Relaxed structures: F-43m GaAs(100) on F-43m BeSe(100)

8 cells of GaAs(100) on 10 of BeSe(100), with [001] along [02-1]; the film is strained by +2.0% and +2.0% in the plane and −1.8% along its normal. The learned potential PET-MAD placed the film on the substrate, for up to three pairs of terminations. DFT then relaxed up to 6 Å on each side of the interface, with the rest of the substrate held and the rest of the film rigid, and the same atoms of each slab alone.

The interface (As64Be70Ga64Se70), relaxed in r2SCAN+rVV10:
268
Lattice="-3.6455 10.9365 0 -10.9365 -3.6455 0 0 0 56" pbc="T T F"
Se -5.472 -0.001 7.47
Se -9.117 3.645 7.47
Se -1.826 3.645 7.47
Se -12.763 7.29 7.47
Se -5.472 7.29 7.47
Be -11.416 -0.001 9.021
Be -6.823 -0.001 9.019
Be -4.125 -0.001 9.021
Be -10.468 3.644 9.019
Be -7.77 3.645 9.021
Be -3.177 3.644 9.019
Be -14.114 7.29 9.019
Be -11.416 7.29 9.021
Be -6.823 7.29 9.019
Be -4.125 7.29 9.021
Se -10.936 -1.824 10.175
Se -7.295 -1.823 10.177
Se -10.94 1.822 10.177
Se -7.291 1.821 10.175
Se -3.649 1.822 10.177
Se -10.936 5.466 10.175
Se -7.295 5.468 10.177
Se -3.645 5.466 10.175
Se -7.291 9.112 10.175
Se -3.649 9.113 10.177
Be -9.116 -1.798 11.477
Be -12.761 1.847 11.477
Be -9.115 1.795 11.472
Be -5.47 1.847 11.477
Be -1.824 1.795 11.472
Be -12.761 5.441 11.472
Be -5.47 5.441 11.472
Be -9.116 5.493 11.477
Be -9.115 9.086 11.472
Be -5.47 9.138 11.477
Se -5.468 -0.004 12.744
Se -9.113 3.642 12.744
Se -1.822 3.642 12.744
Se -12.758 7.287 12.744
Se -5.468 7.287 12.744
Se -9.113 0 12.766
Se -1.822 0 12.766
Se -12.758 3.645 12.766
Se -5.468 3.645 12.766
Se -9.113 7.291 12.766
Be -10.937 0 14.034
Be -7.291 0 14.034
Be -3.646 0 14.034
Be 0 0 14.034
Be -10.937 3.646 14.034
Be -7.291 3.646 14.034
Be -3.646 3.646 14.034
Be -10.937 7.291 14.034
Be -7.291 7.291 14.034
Be -3.646 7.291 14.034
Se -10.937 -1.823 15.323
Se -7.291 -1.823 15.323
Se -10.937 1.823 15.323
Se -7.291 1.823 15.323
Se -3.646 1.823 15.323
Se -10.937 5.468 15.323
Se -7.291 5.468 15.323
Se -3.646 5.468 15.323
Se -7.291 9.114 15.323
Se -3.646 9.114 15.323
Be -9.114 -1.823 16.612
Be -5.468 -1.823 16.612
Be -9.114 1.823 16.612
Be -5.468 1.823 16.612
Be -1.823 1.823 16.612
Be -12.759 5.468 16.612
Be -9.114 5.468 16.612
Be -5.468 5.468 16.612
Be -1.823 5.468 16.612
Be -5.468 9.114 16.612
Se -9.114 0 17.901
Se -5.468 0 17.901
Se -1.823 0 17.901
Se -12.759 3.646 17.901
Se -9.114 3.645 17.901
Se -5.468 3.646 17.901
Se -1.823 3.646 17.901
Se -12.759 7.291 17.901
Se -9.114 7.291 17.901
Se -5.468 7.291 17.901
Be -10.937 0 19.19
Be -7.291 0 19.19
Be -3.646 0 19.19
Be 0 0 19.19
Be -10.937 3.646 19.19
Be -7.291 3.646 19.19
Be -3.646 3.646 19.19
Be -10.937 7.291 19.19
Be -7.291 7.291 19.19
Be -3.646 7.291 19.19
Se -10.934 -1.826 20.479
Se -7.296 -1.823 20.465
Se -10.937 1.823 20.46
Se -7.293 1.819 20.482
Se -3.642 1.823 20.459
Se -10.939 5.472 20.482
Se -7.293 5.469 20.457
Se -3.643 5.471 20.485
Se -7.288 9.116 20.476
Se -3.639 9.115 20.465
Be -5.49 -1.817 21.745
Be -5.441 1.824 21.749
Be -1.841 1.824 21.749
Be -9.091 5.471 21.749
Be -5.441 9.113 21.75
Be -9.096 -1.826 21.761
Be -12.728 1.832 21.76
Be -9.143 1.816 21.756
Be -12.779 5.473 21.764
Be -5.497 5.467 21.751
Se -5.46 0.002 23.046
Se -9.114 3.645 23.041
Se -5.472 3.643 23.045
Se -1.818 3.647 23.046
Se -9.113 7.301 23.041
Se -5.477 7.292 23.045
Se -9.128 -0.014 23.064
Se -1.813 0.001 23.051
Se -12.746 3.661 23.069
Se -12.76 7.294 23.087
Be -10.954 -0.456 24.24
Be -3.634 -0.463 24.215
Be -7.288 0.469 24.196
Be -7.295 3.157 24.2
Be -10.913 4.115 24.228
Be -3.646 4.134 24.188
Be -3.652 6.812 24.192
Be -10.919 6.861 24.23
Be -7.298 7.765 24.217
Be -10.944 -3.201 24.253
Se -7.322 1.81 25.739
Se -3.636 5.472 25.733
Se -11.07 -1.821 25.785
Se -10.769 5.486 25.757
Se -7.283 9.12 25.757
Ga -9.966 -0.746 28.599
Ga -11.763 4.733 28.656
Ga -4.487 1.11 28.792
Ga -6.309 6.541 28.802
As -7.896 -1.739 28.855
As -2.439 0.077 28.877
As -12.001 0.313 28.891
As -9.719 3.686 28.913
As -13.826 5.745 28.862
As -8.366 7.554 28.899
As -6.527 2.139 29.009
As -4.261 5.527 29.023
Ga -12.685 7.475 30.345
Ga -7.236 0.154 30.407
Ga -10.863 1.993 30.396
Ga -1.738 2.009 30.374
Ga -9.05 5.632 30.4
Ga -3.555 7.505 30.421
Ga -7.222 9.292 30.375
Ga -5.393 3.825 30.493
As -10.856 -2.558 31.782
As -5.396 -0.744 31.801
As -9.048 1.081 31.811
As -12.675 2.921 31.812
As -3.541 2.908 31.83
As -7.24 4.739 31.841
As -10.876 6.563 31.788
As -5.4 8.4 31.806
Ga -9.956 -0.741 33.187
Ga -4.483 1.082 33.19
Ga -8.137 2.899 33.199
Ga -11.771 4.744 33.19
Ga -2.652 4.749 33.197
Ga -6.305 6.57 33.194
Ga -9.954 8.374 33.186
Ga -4.48 10.216 33.187
As -8.129 -1.643 34.578
As -11.774 0.18 34.578
As -2.66 0.18 34.578
As -6.306 2.003 34.578
As -9.951 3.825 34.578
As -13.597 5.648 34.578
As -4.483 5.648 34.578
As -8.129 7.471 34.578
Ga -7.217 0.18 35.964
Ga -10.863 2.003 35.964
Ga -1.749 2.003 35.964
Ga -5.395 3.825 35.964
Ga -9.04 5.648 35.964
Ga -12.686 7.471 35.964
Ga -3.572 7.471 35.964
Ga -7.217 9.293 35.964
As -10.863 -2.554 37.35
As -5.395 -0.732 37.35
As -9.04 1.091 37.35
As -12.686 2.914 37.35
As -3.572 2.914 37.35
As -7.217 4.737 37.35
As -10.863 6.559 37.35
As -5.395 8.382 37.35
Ga -9.952 -0.732 38.736
Ga -4.483 1.091 38.736
Ga -8.129 2.914 38.736
Ga -11.774 4.737 38.736
Ga -2.66 4.737 38.736
Ga -6.306 6.559 38.736
Ga -9.951 8.382 38.736
Ga -4.483 10.205 38.736
As -8.129 -1.643 40.123
As -11.774 0.18 40.123
As -2.66 0.18 40.123
As -6.306 2.003 40.123
As -9.951 3.825 40.123
As -13.597 5.648 40.123
As -4.483 5.648 40.123
As -8.129 7.471 40.123
Ga -7.217 0.18 41.509
Ga -10.863 2.003 41.509
Ga -1.749 2.003 41.509
Ga -5.395 3.825 41.509
Ga -9.04 5.648 41.509
Ga -12.686 7.471 41.509
Ga -3.572 7.471 41.509
Ga -7.217 9.293 41.509
As -10.863 -2.554 42.895
As -5.395 -0.732 42.895
As -9.04 1.091 42.895
As -12.686 2.914 42.895
As -3.572 2.914 42.895
As -7.217 4.737 42.895
As -10.863 6.559 42.895
As -5.395 8.382 42.895
Ga -9.952 -0.732 44.282
Ga -4.483 1.091 44.282
Ga -8.129 2.914 44.282
Ga -11.774 4.737 44.282
Ga -2.66 4.737 44.282
Ga -6.306 6.559 44.282
Ga -9.951 8.382 44.282
Ga -4.483 10.205 44.282
As -8.131 -1.645 45.66
As -11.774 0.177 45.659
As -2.663 0.178 45.66
As -6.306 2 45.659
As -9.954 3.824 45.66
As -13.597 5.645 45.659
As -4.486 5.646 45.66
As -8.129 7.468 45.659
Ga -7.217 0.176 47.079
Ga -10.864 2.001 47.081
Ga -1.749 1.998 47.079
Ga -5.396 3.824 47.081
Ga -9.04 5.644 47.079
Ga -12.687 7.469 47.081
Ga -3.572 7.467 47.079
Ga -7.219 9.292 47.081
As -10.75 -2.329 48.564
As -5.282 -0.506 48.564
As -9.155 0.858 48.559
As -3.687 2.681 48.559
Ga -8.124 2.908 48.642
As -12.573 3.139 48.564
Ga -2.656 4.731 48.642
As -7.105 4.962 48.564
As -10.978 6.326 48.559
As -5.51 8.149 48.559
Ga -9.947 8.376 48.642
Ga -4.479 10.199 48.642
